Relaxed structures from a DFT study of an adlayer of acac on Co/Si-terminated CoSi2(110)

They can include metastable forms and reference structures, such as a clean host or a free molecule. Learned potentials proposed many of the starting structures, and made any amorphous part.

A slab (C20Co40H28O8Si80), relaxed in rev-vdW-DF2 with the first 72 atoms held:
176
Lattice="13.1029 0 0 -4.3676 12.3535 0 0 0 27.5" pbc="T T F"
Co 0 0 6
Co 6.551 0 6
Si 2.184 0.772 6
Si 8.735 0.772 6
Si 0 2.316 6
Si 6.551 2.316 6
Co 2.184 3.088 6
Co 8.735 3.088 6
Si 4.368 3.861 6
Si 10.919 3.861 6
Si 2.184 5.405 6
Si 8.735 5.405 6
Co -2.184 6.177 6
Co 4.368 6.177 6
Si 0 6.949 6
Si 6.551 6.949 6
Si -2.184 8.493 6
Si 4.368 8.493 6
Co 0 9.265 6
Co 6.552 9.265 6
Si 2.184 10.037 6
Si 8.735 10.037 6
Si 0 11.581 6
Si 6.551 11.581 6
Co 3.276 0 7.891
Co 9.827 0 7.891
Si 5.46 0.772 7.891
Si 12.011 0.772 7.891
Si 3.276 2.316 7.891
Si 9.827 2.316 7.891
Co -1.092 3.088 7.891
Co 5.459 3.088 7.891
Si 1.092 3.861 7.891
Si 7.643 3.861 7.891
Si -1.092 5.405 7.891
Si 5.46 5.405 7.891
Co 1.092 6.177 7.891
Co 7.643 6.177 7.891
Si 3.276 6.949 7.891
Si 9.827 6.949 7.891
Si 1.092 8.493 7.891
Si 7.643 8.493 7.891
Co -3.276 9.265 7.891
Co 3.276 9.265 7.891
Si -1.092 10.037 7.891
Si 5.46 10.037 7.891
Si -3.276 11.581 7.891
Si 3.276 11.581 7.891
Co 0 0 9.783
Co 6.551 0 9.783
Si 2.184 0.772 9.783
Si 8.735 0.772 9.783
Si 0 2.316 9.783
Si 6.551 2.316 9.783
Co 2.184 3.088 9.783
Co 8.735 3.088 9.783
Si 4.368 3.861 9.783
Si 10.919 3.861 9.783
Si 2.184 5.405 9.783
Si 8.735 5.405 9.783
Co -2.184 6.177 9.783
Co 4.368 6.177 9.783
Si 0 6.949 9.783
Si 6.551 6.949 9.783
Si -2.184 8.493 9.783
Si 4.368 8.493 9.783
Co 0 9.265 9.783
Co 6.552 9.265 9.783
Si 2.184 10.037 9.783
Si 8.735 10.037 9.783
Si 0 11.581 9.783
Si 6.551 11.581 9.783
Si 5.712 5.338 11.399
Si 3.12 7.105 11.452
Si 3.323 11.523 11.526
Si -3.098 11.561 11.477
Si 11.927 0.769 11.587
Si 5.5 0.875 11.647
Si -1.056 5.353 11.604
Si 9.817 7.02 11.611
Co 9.78 0.035 11.707
Si 9.808 2.319 11.703
Co 11.992 3.052 11.749
Si 1.049 3.772 11.691
Si 7.697 3.795 11.731
Co 1.119 6.14 11.747
Co 7.734 6.126 11.738
Co 3.235 9.285 11.742
Si 5.441 9.975 11.7
Si -1.042 10.053 11.694
Co -0.981 12.352 11.719
Si 3.132 2.266 11.793
Co 5.271 3.207 11.831
Si 7.535 8.416 11.76
Si 1.047 8.56 11.757
Co 9.748 9.333 11.801
Co 4.166 5.782 12.844
Co 8.675 11.975 13.145
Co 6.992 0.236 13.339
Co -2.164 6.22 13.342
Si 1.948 0.588 13.433
Si 6.184 6.692 13.404
Si -2.01 8.463 13.421
Si 6.534 2.39 13.452
Si 10.84 3.97 13.475
Si 2.089 5.12 13.526
Si -0.032 6.982 13.501
Si 4.12 8.013 13.506
Si 6.546 11.297 13.493
Si -0.216 1.877 13.61
Si 8.787 5.321 13.604
Si 8.513 9.786 13.634
Si 2.314 10.354 13.564
Si 0.347 11.82 13.572
Co 8.675 2.82 13.659
Co 1.897 2.915 13.724
Si 4.096 3.698 13.673
Co 6.277 9.021 13.675
Co 0.034 9.408 13.652
Si 9.044 0.234 14.102
O 3.189 8.115 14.926
O 4.2 0.262 14.992
O 11.906 1.983 15.007
O 8.312 6.072 15.06
O 0.545 6.958 15.118
C 2.783 0.416 15.168
C 11.196 3.208 15.226
C 6.93 6.456 15.17
O 8.77 9.1 15.168
C 2.574 9.376 15.225
O 4.328 3.166 15.27
C 6.655 7.912 15.539
C 2.329 1.799 15.596
C 0.216 8.219 15.611
C 7.447 9.057 15.632
C 1.1 9.293 15.564
H -1.954 10.703 15.642
O 9.453 0.664 15.707
C 3.006 3.013 15.705
C 9.757 3.051 15.663
H -0.163 4.36 15.773
H 6.332 4.492 15.834
C 9.01 1.934 15.969
H 4.373 10.28 15.979
H 9.348 3.983 16.068
H 5.724 7.994 16.112
C -2.121 11.693 16.093
H 1.388 1.767 16.157
C -1.141 4.093 16.201
C 6.236 5.536 16.157
H 5.164 5.767 16.231
H -1.804 7.666 16.189
H 0.771 10.157 16.152
C 3.351 10.072 16.328
H 7.396 11.136 16.256
H -3.203 11.809 16.254
H 6.974 1.376 16.407
H -1.687 5.025 16.406
H 2.798 5.069 16.372
C -0.914 8.164 16.604
H 2.891 11.032 16.604
C 2.624 4.045 16.733
C 7.181 10.131 16.652
C 7.792 1.972 16.84
H 7.441 2.996 17.017
H 1.576 3.945 17.04
H -1.195 9.158 16.969
H 6.151 10.107 17.025
H -1.604 11.74 17.07
H -0.991 3.55 17.152
H 6.697 5.65 17.155
H 3.397 9.424 17.222
H -0.562 7.562 17.461
H 7.865 9.952 17.5
H 3.267 3.885 17.618
H 8.061 1.516 17.809

A slab (C20Co40H28O8Si80), relaxed in rev-vdW-DF2 with the first 72 atoms held:
176
Lattice="13.1029 0 0 -4.3676 12.3535 0 0 0 27.5" pbc="T T F"
Co 0 0 6
Co 6.551 0 6
Si 2.184 0.772 6
Si 8.735 0.772 6
Si 0 2.316 6
Si 6.551 2.316 6
Co 2.184 3.088 6
Co 8.735 3.088 6
Si 4.368 3.861 6
Si 10.919 3.861 6
Si 2.184 5.405 6
Si 8.735 5.405 6
Co -2.184 6.177 6
Co 4.368 6.177 6
Si 0 6.949 6
Si 6.551 6.949 6
Si -2.184 8.493 6
Si 4.368 8.493 6
Co 0 9.265 6
Co 6.552 9.265 6
Si 2.184 10.037 6
Si 8.735 10.037 6
Si 0 11.581 6
Si 6.551 11.581 6
Co 3.276 0 7.891
Co 9.827 0 7.891
Si 5.46 0.772 7.891
Si 12.011 0.772 7.891
Si 3.276 2.316 7.891
Si 9.827 2.316 7.891
Co -1.092 3.088 7.891
Co 5.459 3.088 7.891
Si 1.092 3.861 7.891
Si 7.643 3.861 7.891
Si -1.092 5.405 7.891
Si 5.46 5.405 7.891
Co 1.092 6.177 7.891
Co 7.643 6.177 7.891
Si 3.276 6.949 7.891
Si 9.827 6.949 7.891
Si 1.092 8.493 7.891
Si 7.643 8.493 7.891
Co -3.276 9.265 7.891
Co 3.276 9.265 7.891
Si -1.092 10.037 7.891
Si 5.46 10.037 7.891
Si -3.276 11.581 7.891
Si 3.276 11.581 7.891
Co 0 0 9.783
Co 6.551 0 9.783
Si 2.184 0.772 9.783
Si 8.735 0.772 9.783
Si 0 2.316 9.783
Si 6.551 2.316 9.783
Co 2.184 3.088 9.783
Co 8.735 3.088 9.783
Si 4.368 3.861 9.783
Si 10.919 3.861 9.783
Si 2.184 5.405 9.783
Si 8.735 5.405 9.783
Co -2.184 6.177 9.783
Co 4.368 6.177 9.783
Si 0 6.949 9.783
Si 6.551 6.949 9.783
Si -2.184 8.493 9.783
Si 4.368 8.493 9.783
Co 0 9.265 9.783
Co 6.552 9.265 9.783
Si 2.184 10.037 9.783
Si 8.735 10.037 9.783
Si 0 11.581 9.783
Si 6.551 11.581 9.783
Si 5.439 0.803 11.631
Si 11.973 0.786 11.618
Si -1.056 5.372 11.585
Si 5.511 5.379 11.575
Si 3.236 6.971 11.617
Si 9.799 6.975 11.619
Si -3.23 11.554 11.585
Si 3.315 11.552 11.585
Co 3.29 0.003 11.724
Co 9.819 0.002 11.72
Si 9.819 2.346 11.687
Co 5.42 3.096 11.72
Si 1.08 3.819 11.688
Si 7.66 3.879 11.656
Co 1.083 6.194 11.713
Co 7.655 6.185 11.721
Co 3.266 9.258 11.739
Co 9.809 9.266 11.715
Si 5.449 9.987 11.697
Si -1.054 10.059 11.688
Si 3.21 2.309 11.757
Co 12.001 3.075 11.754
Si 7.582 8.487 11.752
Si 1.072 8.552 11.755
Co 6.689 0.12 13.345
Co 4.298 6.027 13.319
Co -2.083 6.282 13.337
Co 8.659 12.22 13.335
Si 6.729 2.361 13.418
Si 2.209 5.244 13.421
Si -2.022 8.51 13.414
Si 6.579 11.412 13.432
Si 1.98 0.706 13.453
Si 8.789 0.888 13.55
Si 4.307 3.792 13.541
Si 10.91 4.071 13.489
Si 6.346 6.871 13.461
Si 0.031 7.013 13.526
Si 8.67 9.976 13.521
Si 2.184 10.258 13.488
Si -0.1 2.151 13.614
Co 8.795 3.165 13.571
Si 8.857 5.528 13.578
Si 4.257 8.312 13.609
Si 0.146 11.741 13.594
Co 2.057 3.04 13.667
Co 6.427 9.197 13.674
Co 0.005 9.389 13.668
O 4.151 0.233 15.04
O 8.515 6.351 15.041
O 12.148 2.25 15.11
O 4.507 3.213 15.144
O 0.653 6.99 15.131
O 3.335 8.339 15.057
O 8.9 9.357 15.11
C 2.768 0.553 15.219
C 11.285 3.379 15.248
C 7.136 6.691 15.227
C 2.563 9.531 15.246
O 9.415 0.625 15.263
C 9.721 2.983 15.367
C 2.444 1.985 15.587
C 3.194 3.157 15.613
C 6.834 8.13 15.587
C 0.263 8.238 15.619
C 1.104 9.346 15.601
C 7.593 9.298 15.6
H -2.151 10.904 15.819
H 6.606 4.694 15.869
H 4.27 10.668 15.899
C 9.634 1.669 15.979
H 9.302 3.742 16.049
H -0.333 4.68 16.095
H -1.742 7.599 16.147
H 1.508 2.057 16.152
H 3.104 5.256 16.163
C 6.509 5.73 16.224
H 5.908 8.212 16.168
H 0.715 10.195 16.175
H 7.535 11.387 16.165
C -2.225 11.931 16.204
C 3.259 10.43 16.256
C -1.321 4.275 16.362
H 5.44 5.942 16.368
H 2.713 11.377 16.393
H -3.29 12.155 16.365
H 11.099 5.123 16.519
C 2.862 4.266 16.578
C -0.894 8.152 16.579
C 7.295 10.398 16.585
H 1.801 4.252 16.86
H -1.24 9.145 16.892
H 6.244 10.387 16.901
H 7.025 5.827 17.197
H 3.328 9.909 17.229
H -1.696 11.996 17.173
H -1.226 3.709 17.306
C 9.927 1.421 17.419
H 11.016 1.244 17.509
H 3.474 4.118 17.486
H -0.548 7.6 17.471
H 7.934 10.241 17.473
H 9.406 0.524 17.781
H 9.676 2.292 18.037

A slab (C20Co40H28O8Si80), relaxed in rev-vdW-DF2 with the first 72 atoms held:
176
Lattice="13.1029 0 0 -4.3676 12.3535 0 0 0 27.5" pbc="T T F"
Co 0 0 6
Co 6.551 0 6
Si 2.184 0.772 6
Si 8.735 0.772 6
Si 0 2.316 6
Si 6.551 2.316 6
Co 2.184 3.088 6
Co 8.735 3.088 6
Si 4.368 3.861 6
Si 10.919 3.861 6
Si 2.184 5.405 6
Si 8.735 5.405 6
Co -2.184 6.177 6
Co 4.368 6.177 6
Si 0 6.949 6
Si 6.551 6.949 6
Si -2.184 8.493 6
Si 4.368 8.493 6
Co 0 9.265 6
Co 6.552 9.265 6
Si 2.184 10.037 6
Si 8.735 10.037 6
Si 0 11.581 6
Si 6.551 11.581 6
Co 3.276 0 7.891
Co 9.827 0 7.891
Si 5.46 0.772 7.891
Si 12.011 0.772 7.891
Si 3.276 2.316 7.891
Si 9.827 2.316 7.891
Co -1.092 3.088 7.891
Co 5.459 3.088 7.891
Si 1.092 3.861 7.891
Si 7.643 3.861 7.891
Si -1.092 5.405 7.891
Si 5.46 5.405 7.891
Co 1.092 6.177 7.891
Co 7.643 6.177 7.891
Si 3.276 6.949 7.891
Si 9.827 6.949 7.891
Si 1.092 8.493 7.891
Si 7.643 8.493 7.891
Co -3.276 9.265 7.891
Co 3.276 9.265 7.891
Si -1.092 10.037 7.891
Si 5.46 10.037 7.891
Si -3.276 11.581 7.891
Si 3.276 11.581 7.891
Co 0 0 9.783
Co 6.551 0 9.783
Si 2.184 0.772 9.783
Si 8.735 0.772 9.783
Si 0 2.316 9.783
Si 6.551 2.316 9.783
Co 2.184 3.088 9.783
Co 8.735 3.088 9.783
Si 4.368 3.861 9.783
Si 10.919 3.861 9.783
Si 2.184 5.405 9.783
Si 8.735 5.405 9.783
Co -2.184 6.177 9.783
Co 4.368 6.177 9.783
Si 0 6.949 9.783
Si 6.551 6.949 9.783
Si -2.184 8.493 9.783
Si 4.368 8.493 9.783
Co 0 9.265 9.783
Co 6.552 9.265 9.783
Si 2.184 10.037 9.783
Si 8.735 10.037 9.783
Si 0 11.581 9.783
Si 6.551 11.581 9.783
Si 5.432 0.803 11.618
Si 11.973 0.788 11.618
Si -1.051 5.366 11.578
Si 5.51 5.38 11.578
Si 3.238 6.964 11.618
Si 9.8 6.98 11.618
Si 3.317 11.542 11.578
Si -3.225 11.556 11.578
Co 3.289 0.011 11.727
Co 9.817 0.022 11.716
Co 5.435 3.091 11.716
Co 12.005 3.072 11.726
Si 1.08 3.824 11.685
Si 7.673 3.885 11.684
Co 1.082 6.198 11.716
Co 7.656 6.188 11.727
Co 3.27 9.249 11.727
Co 9.803 9.268 11.716
Si 5.447 10.001 11.685
Si -1.062 10.062 11.685
Si 3.21 2.316 11.752
Si 9.806 2.379 11.752
Si 7.577 8.493 11.752
Si 1.07 8.555 11.752
Co 6.664 0.108 13.327
Co 4.304 6.035 13.328
Co -2.071 6.285 13.327
Co 8.671 12.211 13.327
Si 6.702 2.34 13.425
Si 2.213 5.254 13.424
Si -2.033 8.516 13.424
Si 6.58 11.431 13.424
Si 1.978 0.718 13.455
Si 8.771 0.858 13.524
Si 4.299 3.798 13.524
Si 10.901 4.072 13.454
Si 6.345 6.895 13.455
Si 0.036 7.035 13.523
Si 8.667 9.975 13.524
Si 2.165 10.249 13.454
Si -0.115 2.145 13.605
Si 8.859 5.57 13.607
Si 4.252 8.322 13.606
Si 0.123 11.746 13.606
Co 2.049 3.05 13.663
Co 8.726 3.229 13.662
Co 6.417 9.227 13.664
Co -0.009 9.405 13.662
O 4.138 0.24 15.054
O 9.395 0.845 15.125
O 12.07 2.195 15.052
O 4.519 3.211 15.125
O 8.505 6.417 15.055
O 0.661 7.021 15.124
O 3.336 8.373 15.054
O 8.886 9.389 15.125
C 2.755 0.57 15.228
C 11.298 3.388 15.227
C 7.123 6.747 15.228
C 2.562 9.566 15.228
C 2.447 2.005 15.595
C 9.005 2.091 15.619
C 3.213 3.166 15.617
C 9.843 3.201 15.596
C 6.814 8.183 15.595
C 0.27 8.265 15.619
C 7.581 9.343 15.617
C 1.106 9.376 15.597
H -0.112 4.588 15.832
H 6.556 4.752 15.832
H 4.253 10.768 15.834
H -2.179 10.928 15.834
H 6.997 1.464 16.155
H 1.517 2.089 16.168
H 9.454 4.05 16.169
C -1.105 4.31 16.212
H 3.141 5.267 16.159
C 6.486 5.781 16.213
H -1.738 7.636 16.153
H 5.884 8.266 16.169
H 0.717 10.224 16.17
C 3.259 10.489 16.213
H 7.509 11.444 16.158
C -2.25 11.957 16.213
H -1.678 5.237 16.368
H 5.421 6.012 16.367
H 2.685 11.415 16.368
H -3.314 12.188 16.367
C 7.853 2.006 16.585
C 2.912 4.278 16.585
C -0.883 8.178 16.584
C 7.278 10.456 16.584
H 7.518 3 16.906
H 1.862 4.266 16.904
H -1.219 9.172 16.907
H 6.228 10.445 16.901
H -0.994 3.794 17.183
H 7.008 5.848 17.185
H 3.371 9.973 17.185
H -1.727 12.026 17.185
H 8.198 1.445 17.472
H 3.553 4.134 17.473
H -0.537 7.617 17.471
H 7.917 10.312 17.474

A slab (C25Co40H35O10Si80), relaxed in rev-vdW-DF2 with the first 72 atoms held:
190
Lattice="13.1029 0 0 -4.3676 12.3535 0 0 0 27.5" pbc="T T F"
Co 0 0 6
Co 6.551 0 6
Si 2.184 0.772 6
Si 8.735 0.772 6
Si 0 2.316 6
Si 6.551 2.316 6
Co 2.184 3.088 6
Co 8.735 3.088 6
Si 4.368 3.861 6
Si 10.919 3.861 6
Si 2.184 5.405 6
Si 8.735 5.405 6
Co -2.184 6.177 6
Co 4.368 6.177 6
Si 0 6.949 6
Si 6.551 6.949 6
Si -2.184 8.493 6
Si 4.368 8.493 6
Co 0 9.265 6
Co 6.552 9.265 6
Si 2.184 10.037 6
Si 8.735 10.037 6
Si 0 11.581 6
Si 6.551 11.581 6
Co 3.276 0 7.891
Co 9.827 0 7.891
Si 5.46 0.772 7.891
Si 12.011 0.772 7.891
Si 3.276 2.316 7.891
Si 9.827 2.316 7.891
Co -1.092 3.088 7.891
Co 5.459 3.088 7.891
Si 1.092 3.861 7.891
Si 7.643 3.861 7.891
Si -1.092 5.405 7.891
Si 5.46 5.405 7.891
Co 1.092 6.177 7.891
Co 7.643 6.177 7.891
Si 3.276 6.949 7.891
Si 9.827 6.949 7.891
Si 1.092 8.493 7.891
Si 7.643 8.493 7.891
Co -3.276 9.265 7.891
Co 3.276 9.265 7.891
Si -1.092 10.037 7.891
Si 5.46 10.037 7.891
Si -3.276 11.581 7.891
Si 3.276 11.581 7.891
Co 0 0 9.783
Co 6.551 0 9.783
Si 2.184 0.772 9.783
Si 8.735 0.772 9.783
Si 0 2.316 9.783
Si 6.551 2.316 9.783
Co 2.184 3.088 9.783
Co 8.735 3.088 9.783
Si 4.368 3.861 9.783
Si 10.919 3.861 9.783
Si 2.184 5.405 9.783
Si 8.735 5.405 9.783
Co -2.184 6.177 9.783
Co 4.368 6.177 9.783
Si 0 6.949 9.783
Si 6.551 6.949 9.783
Si -2.184 8.493 9.783
Si 4.368 8.493 9.783
Co 0 9.265 9.783
Co 6.552 9.265 9.783
Si 2.184 10.037 9.783
Si 8.735 10.037 9.783
Si 0 11.581 9.783
Si 6.551 11.581 9.783
Si 11.962 0.785 11.588
Si 7.67 3.903 11.642
Si -1.056 5.368 11.592
Si 5.504 5.353 11.564
Si 3.237 6.998 11.603
Si 9.807 6.974 11.623
Si -3.247 11.563 11.617
Si 5.501 0.725 11.695
Si 3.227 2.303 11.747
Si 9.778 2.407 11.742
Co 5.44 3.05 11.679
Co 11.975 3.082 11.735
Si 1.078 3.817 11.686
Co 1.094 6.184 11.704
Co 7.652 6.19 11.718
Si 7.584 8.512 11.74
Co 3.249 9.312 11.714
Co 9.818 9.264 11.7
Si -1.064 10.039 11.69
Si 5.437 10.054 11.668
Si 3.272 11.627 11.668
Co -1.045 12.345 11.733
Co 9.79 0.071 11.786
Si 1.068 8.535 11.752
Si 6.679 2.322 13.323
Co 4.306 6.018 13.292
Si 2 0.708 13.407
Si 2.215 5.249 13.413
Co -2.101 6.206 13.36
Si 6.326 6.943 13.379
Si -2.048 8.45 13.407
Co 8.618 12.323 13.378
Si 0.012 2.203 13.478
Si 4.323 3.79 13.488
Si 10.862 3.976 13.522
Si 0.004 6.957 13.523
Si 4.256 8.329 13.521
Si 8.654 10.041 13.457
Si 2.169 10.21 13.521
Si 6.573 11.475 13.475
Co 6.711 0.114 13.591
Si 8.829 0.984 13.633
Si 8.834 5.65 13.622
Co 6.39 9.268 13.623
Si 0.079 11.643 13.606
Co 2.086 3.056 13.689
Co 8.637 3.307 13.653
Co -0.003 9.328 13.666
O 3.216 8.144 14.877
O 8.9 9.366 15.031
O 4.072 0.114 15.062
O 4.615 3.109 15.051
O 11.416 3.396 15.1
O 8.383 6.405 15.09
C 2.719 0.53 15.198
O 9.608 0.687 15.184
C 7.011 6.805 15.168
O 0.567 6.926 15.154
C 2.557 9.361 15.252
O 6.755 0.317 15.495
C 6.778 8.245 15.547
C 2.516 1.974 15.604
C 3.34 3.092 15.618
O 8.521 3.47 15.607
C 0.197 8.194 15.604
C 1.089 9.262 15.584
C 7.617 9.348 15.567
H 6.287 4.863 15.817
H -2.348 10.924 15.8
H 0.367 4.748 15.99
H 5.142 6.207 16.046
H 4.279 10.451 16.004
C 6.203 5.92 16.1
H 0.745 10.141 16.141
H 7.655 11.421 16.103
H 1.621 2.101 16.22
C 11.429 4.159 16.203
H 3.234 5.192 16.174
H -1.811 7.583 16.154
H 5.882 8.379 16.16
C -2.366 11.958 16.17
H -3.418 12.253 16.293
C 3.365 9.97 16.386
C 9.49 0.852 16.494
H 11.613 1.168 16.5
C 8.97 4.016 16.648
C 3.157 4.194 16.63
C -0.97 8.167 16.558
C 7.393 10.453 16.552
C 6.995 0.675 16.677
C -0.319 4.39 16.77
H -1.321 9.179 16.798
C 10.291 4.541 16.854
H 6.355 10.479 16.908
H 2.799 10.702 16.968
H 0.066 3.42 17.134
H 6.536 6.06 17.143
H 3.654 9.144 17.062
C 8.31 0.823 17.201
C 10.787 1.102 17.218
H 5.279 1.825 17.189
H 2.203 4.115 17.158
H -1.868 12.002 17.157
H 3.973 4.102 17.369
H 8.065 10.289 17.415
H 5.099 0.105 17.513
H -0.633 7.681 17.493
C 5.812 0.941 17.574
H -0.335 5.1 17.606
H 7.089 3.661 17.652
H 10.728 2.048 17.776
H 10.433 5.112 17.774
H 10.992 0.304 17.947
C 8.1 4.012 17.884
H 8.394 0.998 18.274
H 8.056 5.02 18.323
H 6.11 1.115 18.616
H 8.547 3.351 18.644

A slab (C25Co40H35O10Si80), relaxed in rev-vdW-DF2 with the first 72 atoms held:
190
Lattice="13.1029 0 0 -4.3676 12.3535 0 0 0 27.5" pbc="T T F"
Co 0 0 6
Co 6.551 0 6
Si 2.184 0.772 6
Si 8.735 0.772 6
Si 0 2.316 6
Si 6.551 2.316 6
Co 2.184 3.088 6
Co 8.735 3.088 6
Si 4.368 3.861 6
Si 10.919 3.861 6
Si 2.184 5.405 6
Si 8.735 5.405 6
Co -2.184 6.177 6
Co 4.368 6.177 6
Si 0 6.949 6
Si 6.551 6.949 6
Si -2.184 8.493 6
Si 4.368 8.493 6
Co 0 9.265 6
Co 6.552 9.265 6
Si 2.184 10.037 6
Si 8.735 10.037 6
Si 0 11.581 6
Si 6.551 11.581 6
Co 3.276 0 7.891
Co 9.827 0 7.891
Si 5.46 0.772 7.891
Si 12.011 0.772 7.891
Si 3.276 2.316 7.891
Si 9.827 2.316 7.891
Co -1.092 3.088 7.891
Co 5.459 3.088 7.891
Si 1.092 3.861 7.891
Si 7.643 3.861 7.891
Si -1.092 5.405 7.891
Si 5.46 5.405 7.891
Co 1.092 6.177 7.891
Co 7.643 6.177 7.891
Si 3.276 6.949 7.891
Si 9.827 6.949 7.891
Si 1.092 8.493 7.891
Si 7.643 8.493 7.891
Co -3.276 9.265 7.891
Co 3.276 9.265 7.891
Si -1.092 10.037 7.891
Si 5.46 10.037 7.891
Si -3.276 11.581 7.891
Si 3.276 11.581 7.891
Co 0 0 9.783
Co 6.551 0 9.783
Si 2.184 0.772 9.783
Si 8.735 0.772 9.783
Si 0 2.316 9.783
Si 6.551 2.316 9.783
Co 2.184 3.088 9.783
Co 8.735 3.088 9.783
Si 4.368 3.861 9.783
Si 10.919 3.861 9.783
Si 2.184 5.405 9.783
Si 8.735 5.405 9.783
Co -2.184 6.177 9.783
Co 4.368 6.177 9.783
Si 0 6.949 9.783
Si 6.551 6.949 9.783
Si -2.184 8.493 9.783
Si 4.368 8.493 9.783
Co 0 9.265 9.783
Co 6.552 9.265 9.783
Si 2.184 10.037 9.783
Si 8.735 10.037 9.783
Si 0 11.581 9.783
Si 6.551 11.581 9.783
Si 5.768 5.277 11.361
Si 3.104 7.086 11.476
Si 11.959 0.768 11.602
Si 9.853 2.281 11.566
Si -1.088 5.39 11.608
Si 9.842 7.003 11.611
Si -3.258 11.565 11.604
Co 3.279 0.022 11.724
Si 5.467 0.797 11.708
Si 1.05 3.81 11.67
Co 1.058 6.187 11.702
Co 7.752 6.161 11.711
Si 7.579 8.458 11.716
Co 3.251 9.316 11.7
Co 9.817 9.279 11.699
Si 5.43 10.001 11.663
Si -1.063 10.074 11.691
Si 3.231 11.64 11.706
Co 5.42 12.347 11.746
Si 3.229 2.323 11.758
Co 11.972 3.079 11.803
Si 7.779 3.824 11.751
Si 1.045 8.567 11.761
Co 5.467 3.136 11.946
Co 4.3 5.808 12.81
Si 6.262 6.788 13.324
Si 1.894 0.74 13.393
Si 2.197 5.233 13.392
Co -2.128 6.341 13.38
Si 4.207 8.065 13.427
Si -2.038 8.553 13.435
Si 8.585 9.96 13.436
Co 8.568 12.232 13.361
Co 9.047 3.015 13.493
Si 0.011 6.988 13.527
Si 2.19 10.197 13.498
Si 6.532 11.369 13.474
Co 6.549 0.122 13.603
Si 8.704 0.775 13.6
Si -0.144 2.148 13.645
Si 11.02 4.16 13.57
Si 8.856 5.474 13.589
Co 6.337 9.126 13.594
Si -0.012 11.662 13.634
Si 6.816 2.378 13.652
Co 2.01 3.043 13.654
Si 4.203 3.738 13.676
Co 0.017 9.354 13.677
O 3.162 7.988 14.771
O 8.886 9.224 14.969
O 3.889 0.117 15.081
O 8.227 6.051 15.082
C 6.897 6.616 15.114
C 2.531 0.49 15.193
O -0.619 2.567 15.248
C 10.076 2.638 15.231
O 0.533 6.906 15.165
C 2.63 9.259 15.164
O 9.189 0.45 15.322
O 6.938 3.044 15.286
O 4.328 3.181 15.278
H 9.156 3.275 15.338
C 11.364 3.44 15.353
C 6.772 8.081 15.487
C 7.615 9.179 15.527
C 2.245 1.93 15.566
C 2.982 3.108 15.647
C 0.246 8.194 15.623
C 1.181 9.223 15.569
O 1.958 12.344 15.572
H 4.558 9.992 15.722
H -2.473 10.862 15.798
C 9.958 1.37 15.852
H 5.871 4.833 15.865
H 4.936 6.327 15.936
H 1.281 2.017 16.074
C 5.942 5.9 16.066
H 5.897 8.241 16.123
H 0.892 10.116 16.12
H 7.602 11.242 16.124
C -2.56 11.902 16.142
H 2.86 5.194 16.243
H -1.79 7.724 16.204
C 3.576 9.843 16.199
H -3.628 12.155 16.202
H -0.681 5.028 16.355
C 11.537 4.396 16.517
C 7.131 2.777 16.566
C 2.578 4.197 16.61
H 10.659 5.055 16.606
C -0.898 8.231 16.602
C 7.403 10.252 16.552
H 3.257 10.811 16.586
C 6.193 0.433 16.745
H 1.496 4.181 16.794
H 8.205 4.656 16.75
H 11.762 1.022 16.93
H -1.164 9.261 16.873
H 3.684 9.121 17.03
H 6.386 10.228 16.963
C 10.673 1.021 17.112
H 6.247 6.074 17.112
C 6.721 1.653 17.237
H -2.129 11.989 17.158
H 0.117 11.662 17.333
C 7.823 3.846 17.38
H 8.124 10.088 17.374
H 10.355 0.044 17.488
H 11.661 3.844 17.465
H -0.581 7.694 17.515
H 3.107 4.023 17.565
C 1.095 11.929 17.758
H 10.484 1.79 17.877
H 8.648 3.395 17.951
H 1.641 10.997 17.97
H 7.123 4.279 18.11
H 6.803 1.72 18.324
H 5.307 0.111 18.703
